Relaxed crystal structures

TiNb5C4 (C2/m), relaxed in r2SCAN:
{"group": "C2/m", "cell": {"a": 14.985, "b": 3.149, "c": 5.451, "beta": 96.96}, "sites": [["Ti", "2a", 0, 0, 0], ["Nb", "2d", 0, 0.5, 0.5], ["Nb", "4i", 0.167, 0, 0.3887], ["Nb", "4i", 0.666, 0, 0.8903], ["C", "4i", 0.0879, 0, 0.6995], ["C", "4i", 0.587, 0, 0.1928]]}
